Relaxed point defects in CuGe64 (R-3m)

Each is one defect in a periodic cell, named by the atoms that it adds and removes. Nearby atoms may have rearranged, and its site needn't be the most stable one. Unless it was free, the lattice is the bulk crystal's, which may come from another functional.

One interstitial He atom (CuGe64He), relaxed in PBEsol with the lattice free:
66
Lattice="8.0628 4.6551 6.5833 -8.0553 4.6508 6.5772 0 -9.3101 6.5833" pbc="T T T"
Ge -0.005 -2.347 2.901
Ge -1.975 1.117 2.914
Ge 2.011 1.143 2.901
Ge 0.02 -0.035 3.733
Ge -0.001 -6.943 6.199
Ge -2.033 -3.502 6.175
Ge 2.02 -3.504 6.178
Ge -4.033 -0.038 6.174
Ge -0.002 -0.022 6.192
Ge 4.024 -0.032 6.178
Ge -5.999 3.441 6.204
Ge 5.992 3.438 6.199
Ge -2.003 3.477 6.174
Ge 1.997 3.477 6.175
Ge -0.007 -4.615 7.026
Ge -2.017 -1.184 7.004
Ge 2.01 -1.184 7.004
Ge -3.98 2.275 7.02
Ge -0.003 2.304 7.004
Ge 3.973 2.279 7.026
Ge -0.004 -4.674 9.488
Ge 4.017 -4.669 9.468
Ge -4.028 -4.621 9.486
Ge -6.039 -1.18 9.466
Ge -2.009 -1.177 9.468
Ge 2.002 -1.179 9.465
Ge 6.032 -1.179 9.468
Ge -4.031 2.304 9.482
Ge -0.005 2.294 9.468
Ge 4.026 2.306 9.488
Ge -2.017 5.785 9.466
Ge 1.968 5.765 9.486
Ge -2.017 -5.838 10.296
Ge 2.012 -5.839 10.294
Ge -4.024 -2.315 10.299
Ge -0.004 -2.346 10.293
Ge 4.017 -2.343 10.261
Ge -6.048 1.14 10.29
Ge -2.017 1.142 10.293
Ge 2.01 1.142 10.293
Ge 6.043 1.143 10.294
Ge -4.031 4.633 10.29
Ge -0.027 4.608 10.299
Ge 4.028 4.631 10.296
Ge 4.021 -2.345 12.706
Ge -0.003 -2.364 12.755
Ge -4.024 -2.344 12.757
Ge -2.026 1.147 12.755
Ge 2.026 1.15 12.755
Ge -0.002 4.622 12.757
Ge 0 -0.023 13.521
Ge -6.035 -3.508 13.592
Ge -2.019 -3.513 13.585
Ge 2.01 -3.514 13.584
Ge 6.041 -3.511 13.587
Ge -4.031 -0.024 13.583
Ge 4.028 -0.018 13.584
Ge -2.014 3.469 13.583
Ge 2.013 3.47 13.585
Ge 0 6.946 13.592
He 4.028 -2.348 15.231
Ge -0.006 -0.02 15.991
Ge -2.027 -1.194 16.865
Ge 2.014 -1.186 16.876
Ge 0 2.318 16.865
Cu 0.001 -0.023 18.52
